Relaxed point defects in Zn3Tl2Mo6O16 (R-3m)

Each is one defect in a periodic cell, named by the atoms that it adds and removes. Nearby atoms may have rearranged, and its site needn't be the most stable one. Unless it was free, the lattice is the bulk crystal's, which may come from another functional.

Tl in place of one O atom (Mo18O47Tl7Zn9, charge -1), loosely relaxed in r2SCAN+rVV10:
81
Lattice="-8.6473 -4.9925 0 -8.6473 4.9925 0 0 3.3283 -12.2081" pbc="T T T"
Zn -11.497 -0.006 -11.436
Zn -5.77 0.001 -11.423
Zn -8.629 4.963 -11.435
O -14.394 1.647 -11.051
O -2.86 1.654 -11.053
O -8.583 1.625 -10.99
O -9.956 -0.933 -10.805
O -7.303 -0.95 -10.8
O -11.514 1.791 -10.779
O -5.714 1.805 -10.804
O -12.841 4.082 -10.781
O -10.193 4.08 -10.778
O -7.054 4.093 -10.805
O -4.412 4.097 -10.766
O -8.64 6.76 -10.76
Mo -15.669 2.389 -9.604
Mo -13.126 2.379 -9.587
Mo -9.882 2.375 -9.562
Mo -4.14 2.386 -9.607
Mo -1.606 2.401 -9.592
Mo -11.509 5.183 -9.589
Mo -5.766 5.177 -9.593
Mo -8.592 0.209 -9.504
Mo -7.362 2.34 -9.503
O -8.621 -1.663 -8.61
O -11.536 3.33 -8.621
O -5.755 3.299 -8.612
O -4.294 0.837 -8.451
O -12.989 0.833 -8.43
O -14.402 3.291 -8.446
O -2.875 3.287 -8.425
O -10.105 5.836 -8.427
O -7.167 5.833 -8.428
O -10.044 0.877 -8.289
O -8.664 3.269 -8.292
Tl -5.779 0.003 -6.671
Tl -11.606 -0.025 -6.588
Tl -8.665 5.074 -6.585
Tl -8.613 1.649 -6.356
Tl -11.653 3.398 -5.767
Tl -8.644 -1.728 -5.659
Tl -5.713 3.359 -5.653
O -10.114 -2.514 -3.811
O -7.175 -2.514 -3.818
O -14.404 0.032 -3.805
O -2.871 0.03 -3.808
O -8.65 0.054 -3.841
O -12.986 2.475 -3.796
O -10.067 2.481 -3.804
O -7.252 2.472 -3.836
O -4.298 2.487 -3.808
O -11.525 -0.004 -3.603
O -5.762 0 -3.624
O -8.644 4.992 -3.609
Mo -5.764 -1.866 -2.655
Mo -4.142 0.932 -2.659
Mo -11.523 -1.869 -2.646
Mo -15.679 0.934 -2.649
Mo -13.137 0.93 -2.639
Mo -9.909 0.932 -2.645
Mo -7.378 0.928 -2.647
Mo -1.608 0.931 -2.643
Mo -8.647 3.123 -2.646
O -8.64 -3.45 -1.467
O -12.845 -0.771 -1.451
O -10.187 -0.781 -1.45
O -7.098 -0.775 -1.471
O -4.439 -0.762 -1.461
O -5.758 1.526 -1.465
O -9.966 4.229 -1.452
O -7.316 4.23 -1.457
O -11.526 1.523 -1.444
O -14.412 1.667 -1.187
O -8.642 1.66 -1.184
O -2.881 1.661 -1.188
Zn -11.528 3.33 -0.785
Zn -5.762 3.323 -0.783
Zn -8.635 -1.67 -0.716
Zn -8.637 -4.986 -0.001
Zn -11.507 -0.015 -0.001
Zn -5.77 -0.012 -0.005

Tl in place of one O atom (Mo18O47Tl7Zn9, charge +2, atomic moments summing to 0.7 μB), loosely relaxed in r2SCAN+rVV10:
81
Lattice="-8.6473 -4.9925 0 -8.6473 4.9925 0 0 3.3283 -12.2081" pbc="T T T"
Zn -11.561 0.013 -11.485
Zn -5.735 -0.019 -11.463
Zn -8.676 5.009 -11.482
O -2.868 1.636 -11.039
O -14.379 1.663 -11.037
O -8.645 1.66 -11.041
O -9.952 -0.866 -10.841
O -12.823 4.073 -10.755
O -7.11 4.054 -10.842
O -4.456 4.076 -10.798
O -8.641 6.812 -10.799
O -7.281 -0.894 -10.731
O -11.504 1.776 -10.724
O -5.752 1.758 -10.734
O -10.176 4.078 -10.728
Mo -8.707 0.148 -9.626
Mo -15.661 2.401 -9.597
Mo -13.126 2.388 -9.562
Mo -9.898 2.384 -9.561
Mo -4.147 2.376 -9.598
Mo -1.608 2.384 -9.588
Mo -7.367 2.47 -9.624
Mo -11.516 5.178 -9.565
Mo -5.75 5.189 -9.588
O -8.638 -1.623 -8.637
O -11.511 3.316 -8.593
O -5.799 3.295 -8.636
O -2.873 3.315 -8.464
O -7.193 5.819 -8.468
O -12.993 0.818 -8.422
O -4.286 0.846 -8.413
O -14.408 3.284 -8.41
O -10.089 5.846 -8.427
O -9.931 0.815 -8.326
O -8.556 3.197 -8.325
Tl -11.594 -0.072 -6.555
Tl -5.761 -0.001 -6.612
Tl -8.623 5.084 -6.558
Tl -8.679 1.681 -5.982
Tl -8.662 -1.781 -5.616
Tl -11.699 3.419 -5.641
Tl -5.68 3.406 -5.619
O -10.04 2.465 -3.868
O -10.1 -2.51 -3.8
O -7.176 -2.518 -3.813
O -14.398 0.022 -3.797
O -8.644 0.043 -3.842
O -2.873 0.036 -3.817
O -12.988 2.474 -3.797
O -7.243 2.465 -3.847
O -4.293 2.491 -3.817
O -11.517 0.002 -3.613
O -5.763 -0.004 -3.643
O -8.639 4.984 -3.618
Mo -11.525 -1.864 -2.656
Mo -5.762 -1.871 -2.658
Mo -15.673 0.93 -2.654
Mo -4.144 0.935 -2.67
Mo -1.606 0.927 -2.651
Mo -8.646 3.128 -2.656
Mo -13.132 0.927 -2.638
Mo -9.916 0.93 -2.649
Mo -7.37 0.925 -2.645
O -8.635 -3.48 -1.451
O -10.19 -0.761 -1.461
O -7.088 -0.766 -1.47
O -4.439 -0.762 -1.464
O -11.512 1.528 -1.456
O -5.764 1.534 -1.482
O -9.972 4.212 -1.479
O -7.312 4.208 -1.469
O -12.829 -0.765 -1.439
O -14.408 1.662 -1.19
O -8.645 1.667 -1.201
O -2.884 1.66 -1.205
Zn -8.64 -1.675 -0.781
Zn -11.53 3.329 -0.787
Zn -5.747 3.325 -0.787
Zn -11.5 -0.016 -0.001
Zn -5.744 -0.012 -0.049
Zn -8.623 4.971 -0.046

Mo in place of one O atom (Mo19O47Tl6Zn9, charge +2), loosely relaxed in r2SCAN+rVV10:
81
Lattice="-8.6473 -4.9925 0 -8.6473 4.9925 0 0 3.3283 -12.2081" pbc="T T T"
Zn -11.523 -0.024 -11.483
Zn -5.726 -0.024 -11.46
Zn -8.628 4.997 -11.475
O -14.358 1.648 -11.035
O -8.557 1.61 -10.97
O -2.844 1.621 -11.036
O -9.993 -0.925 -10.751
O -12.8 4.058 -10.782
O -7.08 4.119 -10.753
O -4.421 4.057 -10.776
O -8.61 6.792 -10.774
O -7.287 -0.911 -10.747
O -11.448 1.755 -10.726
O -5.739 1.771 -10.749
O -10.131 4.038 -10.727
Mo -15.638 2.363 -9.586
Mo -13.094 2.373 -9.567
Mo -9.888 2.378 -9.562
Mo -4.104 2.372 -9.588
Mo -1.589 2.358 -9.579
Mo -11.488 5.157 -9.569
Mo -5.721 5.184 -9.58
Mo -8.597 0.097 -9.547
Mo -7.267 2.399 -9.546
O -8.603 -1.686 -8.619
O -11.488 3.301 -8.614
O -5.727 3.295 -8.619
O -12.939 0.822 -8.426
O -4.27 0.807 -8.428
O -14.366 3.287 -8.424
O -2.85 3.261 -8.418
O -10.068 5.795 -8.428
O -7.135 5.822 -8.42
O -9.977 0.914 -8.131
O -8.664 3.183 -8.125
Mo -8.132 1.359 -7.532
Tl -5.658 -0.06 -6.649
Tl -11.703 -0.128 -6.456
Tl -8.628 5.207 -6.456
Tl -8.702 -1.563 -5.553
Tl -5.882 3.334 -5.553
Tl -11.62 3.371 -5.574
O -10.132 -2.488 -3.814
O -7.222 -2.491 -3.813
O -14.441 0.041 -3.808
O -8.68 0.057 -3.803
O -2.901 0.051 -3.812
O -13.025 2.493 -3.799
O -10.097 2.5 -3.83
O -7.274 2.493 -3.807
O -4.33 2.512 -3.824
O -5.794 0.014 -3.652
O -11.558 0.023 -3.612
O -8.677 5.01 -3.614
Mo -11.556 -1.842 -2.659
Mo -5.801 -1.847 -2.655
Mo -15.714 0.951 -2.651
Mo -9.955 0.956 -2.65
Mo -4.18 0.954 -2.669
Mo -8.688 3.153 -2.653
Mo -13.174 0.945 -2.641
Mo -7.408 0.947 -2.642
Mo -1.637 0.955 -2.648
O -12.869 -0.751 -1.452
O -4.467 -0.745 -1.465
O -11.559 1.54 -1.451
O -5.792 1.543 -1.469
O -7.348 4.237 -1.458
O -10 4.252 -1.458
O -8.674 -3.449 -1.446
O -10.214 -0.755 -1.444
O -7.116 -0.744 -1.45
O -14.445 1.68 -1.19
O -8.685 1.689 -1.197
O -2.917 1.688 -1.206
Zn -11.557 3.345 -0.786
Zn -5.784 3.34 -0.786
Zn -8.658 -1.657 -0.724
Zn -11.518 -0.012 -0.02
Zn -5.772 0.013 -0.019
Zn -0.012 0.006 -0.014

Mo in place of one O atom (Mo19O47Tl6Zn9, charge +4), loosely relaxed in r2SCAN+rVV10:
81
Lattice="-8.6473 -4.9925 0 -8.6473 4.9925 0 0 3.3283 -12.2081" pbc="T T T"
Zn -11.44 0.019 -11.465
Zn -5.748 0.069 -11.511
Zn -8.627 4.966 -11.498
O -14.382 1.642 -11.093
O -2.874 1.703 -11.034
O -7.315 -0.903 -10.871
O -8.664 1.626 -10.931
O -9.941 -0.956 -10.766
O -11.558 1.841 -10.796
O -5.749 1.867 -10.805
O -10.212 4.127 -10.751
O -4.385 4.144 -10.757
O -12.854 4.152 -10.772
O -8.641 6.752 -10.767
O -7.08 4.097 -10.747
Mo -15.729 2.318 -9.705
Mo -13.073 2.401 -9.667
Mo -1.645 2.427 -9.562
Mo -4.153 2.502 -9.636
Mo -11.525 5.219 -9.587
Mo -5.725 5.216 -9.587
Mo -8.428 0.106 -9.546
Mo -9.896 2.518 -9.526
Mo -7.36 2.458 -9.499
O -10.042 0.855 -8.713
O -14.529 3.504 -8.672
O -8.547 -1.622 -8.605
O -4.557 0.883 -8.551
O -11.517 3.38 -8.629
O -5.749 3.37 -8.604
O -12.997 0.97 -8.412
O -2.916 3.311 -8.396
O -10.163 5.836 -8.403
O -7.145 5.902 -8.441
O -8.633 3.296 -8.29
Mo -6.335 0.266 -8.072
Tl -11.566 0.098 -6.517
Tl -8.498 5.126 -6.459
Tl -11.239 3.403 -5.653
Tl -8.942 -1.611 -5.618
Tl -5.699 -1.053 -5.597
Tl -5.81 3.105 -5.59
O -14.447 0.029 -3.855
O -13.082 2.527 -3.874
O -10.154 -2.495 -3.801
O -7.198 -2.479 -3.845
O -8.675 0.037 -3.807
O -2.917 0.048 -3.811
O -10.094 2.491 -3.803
O -7.261 2.478 -3.786
O -4.344 2.497 -3.77
O -11.558 0.002 -3.651
O -5.797 0.011 -3.616
O -8.693 4.992 -3.636
Mo -15.724 0.936 -2.701
Mo -13.171 0.941 -2.71
Mo -9.952 0.931 -2.66
Mo -1.643 0.937 -2.651
Mo -8.678 3.139 -2.653
Mo -5.808 -1.866 -2.596
Mo -11.56 -1.847 -2.649
Mo -7.431 0.935 -2.628
Mo -4.16 0.942 -2.629
O -8.668 -3.433 -1.493
O -4.467 -0.771 -1.453
O -12.888 -0.73 -1.495
O -11.578 1.547 -1.496
O -9.996 4.244 -1.466
O -7.36 4.246 -1.483
O -7.141 -0.779 -1.443
O -10.239 -0.748 -1.44
O -5.801 1.511 -1.445
O -14.44 1.62 -1.225
O -8.699 1.675 -1.195
O -2.894 1.689 -1.186
Zn -5.792 3.338 -0.853
Zn -11.542 3.334 -0.792
Zn -8.697 -1.665 -0.725
Zn -11.583 0.034 -0.066
Zn -0.043 0.028 -0.068
Zn -5.791 0.017 -0.031

Mo in place of one O atom (Mo19O47Tl6Zn9, charge +6), loosely relaxed in r2SCAN+rVV10:
81
Lattice="-8.6473 -4.9925 0 -8.6473 4.9925 0 0 3.3283 -12.2081" pbc="T T T"
Zn -5.59 3.335 -12.18
Mo -8.637 2.791 -11.923
Zn -11.6 0.117 -11.47
Zn -5.808 0.131 -11.476
Zn -8.699 5.385 -11.392
O -10.029 3.963 -11.052
O -14.427 1.713 -10.957
O -7.28 4.004 -10.976
O -2.812 1.662 -10.886
O -10.062 -0.857 -10.785
O -7.345 -0.784 -10.767
O -8.63 7.068 -10.752
O -11.648 1.893 -10.731
O -5.659 1.882 -10.678
O -4.473 4.175 -10.672
O -12.833 4.255 -10.734
Mo -9.97 2.397 -9.675
Mo -8.584 0.254 -9.616
Mo -7.319 2.429 -9.583
Mo -15.691 2.474 -9.515
Mo -13.205 2.483 -9.507
Mo -1.608 2.679 -9.543
Mo -11.699 5.19 -9.457
Mo -5.739 5.281 -9.468
Mo -4.144 2.532 -9.447
O -10.046 5.839 -8.891
O -10.093 0.868 -8.567
O -8.691 3.36 -8.63
O -11.543 3.493 -8.583
O -8.711 -1.612 -8.536
O -5.727 3.433 -8.548
O -7.267 0.924 -8.405
O -14.47 3.417 -8.381
O -2.882 3.507 -8.369
O -7.249 5.883 -8.43
O -4.347 0.909 -8.334
O -13.064 0.958 -8.311
Tl -8.679 4.887 -6.488
Tl -11.459 0.139 -6.351
Tl -5.842 0.01 -6.315
Tl -8.688 -1.703 -5.781
Tl -5.753 3.308 -5.673
Tl -11.59 3.327 -5.642
O -2.903 -0.055 -3.787
O -14.377 -0.045 -3.805
O -12.989 2.415 -3.758
O -10.062 2.383 -3.789
O -7.235 2.381 -3.79
O -4.296 2.406 -3.768
O -10.103 -2.568 -3.719
O -7.179 -2.551 -3.721
O -8.637 -0.104 -3.61
O -8.646 4.906 -3.604
O -11.488 -0.087 -3.511
O -5.799 -0.091 -3.495
Mo -11.596 -1.974 -2.601
Mo -5.689 -1.974 -2.581
Mo -15.639 0.8 -2.628
Mo -13.125 0.83 -2.621
Mo -4.163 0.825 -2.617
Mo -1.642 0.79 -2.607
Mo -9.941 0.949 -2.571
Mo -7.341 0.957 -2.567
Mo -8.65 3.089 -2.612
Zn -8.644 -1.785 -2.521
O -8.64 -3.494 -1.498
O -12.835 -0.873 -1.404
O -4.447 -0.874 -1.373
O -11.503 1.467 -1.381
O -5.781 1.457 -1.376
O -9.972 4.167 -1.409
O -7.315 4.171 -1.43
O -10.019 -0.884 -1.174
O -7.243 -0.893 -1.152
O -14.368 1.534 -1.16
O -2.924 1.551 -1.161
O -8.641 1.65 -1.098
Zn -11.506 3.271 -0.659
Zn -5.781 3.273 -0.707
Zn -8.613 -4.862 -0.059
Zn -11.705 -0.002 -0.008

Mo in place of one O atom (Mo19O47Tl6Zn9, charge -2), loosely relaxed in r2SCAN+rVV10:
81
Lattice="-8.6473 -4.9925 0 -8.6473 4.9925 0 0 3.3283 -12.2081" pbc="T T T"
Zn -11.542 3.326 -12.194
Zn -11.478 0.043 -11.429
Zn -5.842 0.042 -11.432
Zn -8.662 4.92 -11.414
O -2.899 1.647 -11.072
O -14.406 1.679 -11.076
O -8.623 1.646 -10.96
O -7.384 -0.947 -10.881
O -5.752 1.867 -10.876
O -10.015 -0.987 -10.807
O -11.559 1.825 -10.757
O -12.913 4.125 -10.803
O -10.247 4.095 -10.755
O -7.035 4.165 -10.808
O -4.406 4.158 -10.784
O -8.693 6.729 -10.79
Mo -15.744 2.37 -9.665
Mo -4.159 2.457 -9.653
Mo -13.177 2.444 -9.597
Mo -1.651 2.36 -9.594
Mo -11.59 5.193 -9.595
Mo -5.753 5.237 -9.596
Mo -8.618 0.171 -9.499
Mo -9.901 2.384 -9.492
Mo -7.342 2.382 -9.5
O -8.683 -1.76 -8.622
O -11.606 3.366 -8.595
O -5.705 3.4 -8.617
O -4.513 0.889 -8.514
O -14.567 3.474 -8.541
O -13.062 0.945 -8.353
O -2.899 3.296 -8.426
O -10.222 5.837 -8.359
O -7.193 5.853 -8.44
O -10.086 0.841 -8.346
O -8.657 3.317 -8.348
Mo -6.481 0.421 -8.169
Tl -11.63 -0.071 -6.582
Tl -8.609 5.12 -6.586
Tl -8.632 -1.459 -5.927
Tl -5.889 3.166 -5.887
Tl -5.372 -0.386 -5.786
Tl -11.226 3.213 -5.825
O -10.11 -2.488 -3.812
O -7.159 -2.498 -3.843
O -14.417 0.024 -3.811
O -8.664 0.046 -3.797
O -2.888 0.043 -3.823
O -12.994 2.491 -3.794
O -10.098 2.488 -3.751
O -7.261 2.475 -3.803
O -4.301 2.477 -3.826
O -11.531 0.011 -3.603
O -5.78 0.012 -3.583
O -8.66 4.988 -3.619
Mo -11.536 -1.861 -2.665
Mo -15.689 0.946 -2.676
Mo -13.16 0.935 -2.655
Mo -1.62 0.951 -2.668
Mo -5.779 -1.882 -2.62
Mo -9.919 0.927 -2.624
Mo -7.413 0.943 -2.619
Mo -4.132 0.953 -2.633
Mo -8.65 3.126 -2.635
O -8.657 -3.439 -1.485
O -12.855 -0.761 -1.462
O -7.116 -0.77 -1.458
O -4.443 -0.752 -1.458
O -5.767 1.544 -1.462
O -9.984 4.24 -1.466
O -7.337 4.236 -1.47
O -10.203 -0.772 -1.437
O -11.542 1.523 -1.44
O -14.435 1.644 -1.192
O -8.663 1.67 -1.163
O -2.867 1.686 -1.192
Zn -11.536 3.331 -0.787
Zn -5.776 3.347 -0.786
Zn -8.652 -1.672 -0.698
Zn -5.783 0.049 -0.012
Zn -0.059 0.002 -0.021

Mo in place of one O atom (Mo19O47Tl6Zn9, charge +1, atomic moments summing to 0.7 μB), loosely relaxed in r2SCAN+rVV10:
81
Lattice="-8.6473 -4.9925 0 -8.6473 4.9925 0 0 3.3283 -12.2081" pbc="T T T"
Zn -11.524 -0.016 -11.483
Zn -5.738 -0.017 -11.458
Zn -8.632 4.994 -11.443
O -8.575 1.62 -10.999
O -2.853 1.63 -11.04
O -14.369 1.653 -11.038
O -10.001 -0.93 -10.764
O -7.299 -0.908 -10.764
O -5.746 1.782 -10.767
O -12.81 4.063 -10.791
O -7.072 4.126 -10.762
O -4.424 4.072 -10.777
O -8.623 6.794 -10.772
O -11.464 1.76 -10.733
O -10.148 4.046 -10.73
Mo -8.598 0.136 -9.551
Mo -15.648 2.373 -9.586
Mo -13.114 2.382 -9.567
Mo -9.897 2.381 -9.566
Mo -7.3 2.381 -9.551
Mo -4.116 2.378 -9.589
Mo -1.6 2.371 -9.583
Mo -11.506 5.171 -9.569
Mo -5.733 5.188 -9.583
O -8.612 -1.68 -8.62
O -11.505 3.311 -8.615
O -5.734 3.301 -8.622
O -12.954 0.833 -8.42
O -4.294 0.822 -8.44
O -14.389 3.301 -8.435
O -2.861 3.272 -8.418
O -10.085 5.806 -8.423
O -7.148 5.828 -8.421
O -9.962 0.912 -8.129
O -8.656 3.174 -8.129
Mo -8.12 1.356 -7.466
Tl -11.694 -0.111 -6.481
Tl -5.602 -0.096 -6.469
Tl -8.642 5.189 -6.483
Tl -11.528 3.322 -5.664
Tl -8.671 -1.544 -5.583
Tl -5.888 3.295 -5.584
O -10.129 -2.491 -3.827
O -7.215 -2.492 -3.817
O -14.436 0.038 -3.819
O -2.9 0.045 -3.824
O -8.673 0.051 -3.784
O -13.019 2.493 -3.812
O -10.083 2.491 -3.797
O -7.265 2.488 -3.785
O -4.329 2.506 -3.827
O -11.549 0.02 -3.613
O -5.797 0.014 -3.633
O -8.67 5.002 -3.616
Mo -5.79 -1.853 -2.658
Mo -11.551 -1.848 -2.667
Mo -15.705 0.945 -2.657
Mo -13.168 0.945 -2.653
Mo -4.171 0.947 -2.672
Mo -1.634 0.949 -2.661
Mo -9.945 0.95 -2.632
Mo -7.401 0.941 -2.623
Mo -8.678 3.145 -2.633
O -8.67 -3.449 -1.463
O -12.868 -0.755 -1.463
O -4.462 -0.748 -1.467
O -5.78 1.542 -1.461
O -9.997 4.252 -1.454
O -10.221 -0.765 -1.441
O -7.109 -0.755 -1.448
O -11.558 1.537 -1.448
O -7.341 4.246 -1.45
O -14.437 1.676 -1.196
O -8.678 1.682 -1.172
O -2.909 1.683 -1.213
Zn -11.553 3.344 -0.784
Zn -5.78 3.341 -0.784
Zn -8.659 -1.662 -0.731
Zn -8.663 -4.976 -0.009
Zn -11.524 -0.015 -0.015
Zn -5.773 0.013 -0.013

Mo in place of one O atom (Mo19O47Tl6Zn9, charge +3, atomic moments summing to 0.9 μB), loosely relaxed in r2SCAN+rVV10:
81
Lattice="-8.6473 -4.9925 0 -8.6473 4.9925 0 0 3.3283 -12.2081" pbc="T T T"
Zn -5.75 0.073 -11.498
Zn -8.638 4.991 -11.498
Zn -11.451 0.03 -11.445
O -14.387 1.632 -11.091
O -8.659 1.621 -10.953
O -2.882 1.703 -11.03
O -7.316 -0.906 -10.882
O -9.953 -0.959 -10.768
O -11.551 1.852 -10.793
O -5.756 1.872 -10.807
O -7.084 4.118 -10.768
O -12.842 4.153 -10.807
O -8.649 6.763 -10.753
O -10.208 4.138 -10.747
O -4.39 4.14 -10.75
Mo -15.717 2.345 -9.689
Mo -13.09 2.413 -9.658
Mo -8.449 0.116 -9.557
Mo -1.653 2.419 -9.556
Mo -4.162 2.491 -9.62
Mo -11.547 5.219 -9.581
Mo -5.735 5.224 -9.589
Mo -9.887 2.524 -9.537
Mo -7.383 2.487 -9.526
O -10.052 0.848 -8.706
O -14.473 3.491 -8.665
O -8.566 -1.617 -8.595
O -11.514 3.369 -8.629
O -5.764 3.365 -8.606
O -4.54 0.867 -8.535
O -13.012 0.971 -8.401
O -2.924 3.307 -8.382
O -10.172 5.834 -8.393
O -7.137 5.917 -8.424
O -8.631 3.28 -8.273
Mo -6.373 0.281 -8.039
Tl -11.553 0.125 -6.569
Tl -8.511 5.133 -6.488
Tl -11.231 3.411 -5.668
Tl -8.964 -1.596 -5.63
Tl -5.709 -1.177 -5.618
Tl -5.796 3.163 -5.614
O -14.444 0.036 -3.856
O -13.061 2.517 -3.857
O -10.15 -2.505 -3.801
O -7.195 -2.481 -3.841
O -8.676 0.036 -3.815
O -2.909 0.041 -3.808
O -10.091 2.49 -3.804
O -7.257 2.477 -3.795
O -4.332 2.489 -3.785
O -11.555 0.001 -3.645
O -5.792 0 -3.629
O -8.685 4.995 -3.631
Mo -15.717 0.936 -2.693
Mo -13.171 0.938 -2.698
Mo -9.947 0.929 -2.661
Mo -8.671 3.134 -2.657
Mo -11.559 -1.855 -2.647
Mo -5.801 -1.867 -2.594
Mo -7.425 0.931 -2.638
Mo -4.16 0.941 -2.635
Mo -1.641 0.935 -2.646
O -8.667 -3.434 -1.491
O -4.464 -0.774 -1.454
O -12.888 -0.739 -1.493
O -11.57 1.547 -1.494
O -5.796 1.512 -1.452
O -9.992 4.238 -1.462
O -7.356 4.243 -1.482
O -7.134 -0.776 -1.445
O -10.235 -0.749 -1.443
O -14.441 1.621 -1.216
O -8.691 1.673 -1.199
O -2.897 1.679 -1.18
Zn -11.541 3.333 -0.786
Zn -5.792 3.336 -0.842
Zn -8.691 -1.663 -0.729
Zn -11.578 0.03 -0.062
Zn -0.046 0.024 -0.06
Zn -5.779 0.024 -0.028

Mo in place of one O atom (Mo19O47Tl6Zn9, charge -1, atomic moments summing to 0.8 μB), loosely relaxed in r2SCAN+rVV10:
81
Lattice="-8.6473 -4.9925 0 -8.6473 4.9925 0 0 3.3283 -12.2081" pbc="T T T"
Zn -11.485 0.042 -11.439
Zn -5.832 0.039 -11.434
Zn -8.662 4.927 -11.421
O -14.408 1.668 -11.072
O -2.89 1.658 -11.059
O -8.628 1.652 -10.972
O -7.38 -0.949 -10.888
O -5.744 1.868 -10.875
O -10.015 -0.971 -10.795
O -11.569 1.83 -10.765
O -12.899 4.123 -10.815
O -10.252 4.107 -10.757
O -7.045 4.16 -10.795
O -4.408 4.157 -10.773
O -8.693 6.736 -10.785
Mo -15.75 2.371 -9.667
Mo -13.166 2.441 -9.602
Mo -1.646 2.373 -9.583
Mo -4.163 2.463 -9.645
Mo -11.582 5.188 -9.59
Mo -5.759 5.234 -9.589
Mo -8.612 0.177 -9.517
Mo -9.906 2.39 -9.507
Mo -7.344 2.379 -9.515
O -8.664 -1.737 -8.617
O -11.602 3.364 -8.599
O -5.716 3.385 -8.61
O -14.565 3.505 -8.594
O -4.528 0.876 -8.536
O -10.076 0.844 -8.364
O -13.054 0.952 -8.359
O -8.654 3.309 -8.362
O -2.909 3.294 -8.415
O -10.213 5.833 -8.365
O -7.191 5.873 -8.429
Mo -6.483 0.424 -8.142
Tl -11.606 -0.03 -6.606
Tl -8.599 5.081 -6.606
Tl -8.698 -1.499 -5.817
Tl -5.416 -0.571 -5.765
Tl -11.195 3.224 -5.801
Tl -5.849 3.172 -5.788
O -10.117 -2.489 -3.823
O -7.165 -2.489 -3.837
O -14.419 0.033 -3.83
O -8.662 0.045 -3.793
O -2.892 0.046 -3.83
O -12.995 2.498 -3.794
O -10.092 2.488 -3.757
O -7.257 2.477 -3.799
O -4.308 2.486 -3.814
O -11.53 0.012 -3.609
O -5.778 0.014 -3.593
O -8.661 4.988 -3.625
Mo -11.533 -1.854 -2.665
Mo -15.692 0.943 -2.68
Mo -13.159 0.935 -2.662
Mo -1.619 0.948 -2.672
Mo -5.778 -1.878 -2.616
Mo -9.921 0.929 -2.625
Mo -7.409 0.944 -2.618
Mo -4.133 0.95 -2.638
Mo -8.651 3.131 -2.635
O -8.658 -3.436 -1.495
O -12.859 -0.759 -1.472
O -7.114 -0.768 -1.456
O -4.442 -0.75 -1.459
O -11.544 1.531 -1.451
O -5.766 1.542 -1.459
O -9.985 4.244 -1.467
O -7.336 4.24 -1.475
O -10.207 -0.769 -1.438
O -14.434 1.639 -1.196
O -8.664 1.673 -1.165
O -2.866 1.686 -1.197
Zn -11.536 3.333 -0.781
Zn -5.776 3.349 -0.787
Zn -8.654 -1.67 -0.706
Zn -11.549 0.01 0.001
Zn -5.785 0.048 -0.012
Zn -0.06 0.013 -0.028

Mo in place of one Zn atom (Mo19O48Tl6Zn8, charge +2), loosely relaxed in r2SCAN+rVV10:
81
Lattice="-8.6473 -4.9925 0 -8.6473 4.9925 0 0 3.3283 -12.2081" pbc="T T T"
Zn -11.464 3.286 -12.154
Zn -5.732 3.327 -12.137
Zn -8.643 8.293 -12.121
Zn -11.484 0.003 -11.419
Zn -5.764 -0.004 -11.424
Zn -8.62 4.947 -11.419
O -14.386 1.65 -11.021
O -2.866 1.649 -11.006
O -8.616 1.656 -10.989
O -9.956 -0.93 -10.75
O -7.301 -0.927 -10.757
O -11.509 1.794 -10.762
O -5.728 1.792 -10.768
O -12.84 4.087 -10.766
O -10.192 4.082 -10.765
O -7.048 4.082 -10.767
O -4.399 4.083 -10.75
O -8.629 6.754 -10.747
Mo -8.622 0.205 -9.566
Mo -15.653 2.374 -9.566
Mo -13.123 2.397 -9.563
Mo -9.879 2.376 -9.563
Mo -7.362 2.375 -9.554
Mo -1.597 2.371 -9.553
Mo -11.517 5.173 -9.554
Mo -5.735 5.178 -9.558
Mo -4.125 2.39 -9.55
O -8.62 -1.699 -8.59
O -11.52 3.32 -8.602
O -5.724 3.324 -8.588
O -12.955 0.836 -8.421
O -10.043 0.83 -8.401
O -7.189 0.821 -8.413
O -4.28 0.834 -8.398
O -14.394 3.278 -8.396
O -8.62 3.299 -8.407
O -2.853 3.273 -8.379
O -10.092 5.809 -8.402
O -7.143 5.822 -8.395
Tl -11.552 0.033 -6.617
Tl -5.719 0.015 -6.594
Tl -8.628 4.965 -6.612
Tl -8.732 -1.606 -6.119
Tl -11.543 3.347 -5.816
Tl -5.787 3.453 -5.77
O -7.162 -2.413 -3.943
O -2.941 0.055 -3.832
O -12.952 2.482 -3.825
O -10.085 2.477 -3.816
O -7.268 2.507 -3.841
O -4.305 2.521 -3.832
O -10.011 -2.477 -3.657
O -8.64 -0.084 -3.684
O -14.419 0.046 -3.638
O -11.565 0.041 -3.57
O -5.792 0.027 -3.587
O -8.718 5.052 -3.565
Mo -13.14 0.957 -2.677
Mo -4.219 0.962 -2.656
Mo -5.702 -1.854 -2.645
Mo -11.634 -1.841 -2.602
Mo -1.748 0.837 -2.595
Mo -15.884 1.023 -2.583
Mo -9.959 1.006 -2.617
Mo -7.353 1.05 -2.638
Mo -8.674 3.157 -2.634
Mo -8.48 -1.814 -2.481
O -10.079 -0.849 -1.563
O -7.193 -0.795 -1.506
O -12.817 -0.779 -1.401
O -4.474 -0.766 -1.437
O -11.506 1.497 -1.409
O -5.831 1.54 -1.423
O -10.043 4.249 -1.429
O -7.388 4.261 -1.426
O -8.776 -3.378 -1.348
O -14.454 1.615 -1.21
O -2.988 1.647 -1.175
O -8.652 1.717 -1.184
Zn -11.577 3.308 -0.701
Zn -5.805 3.384 -0.731
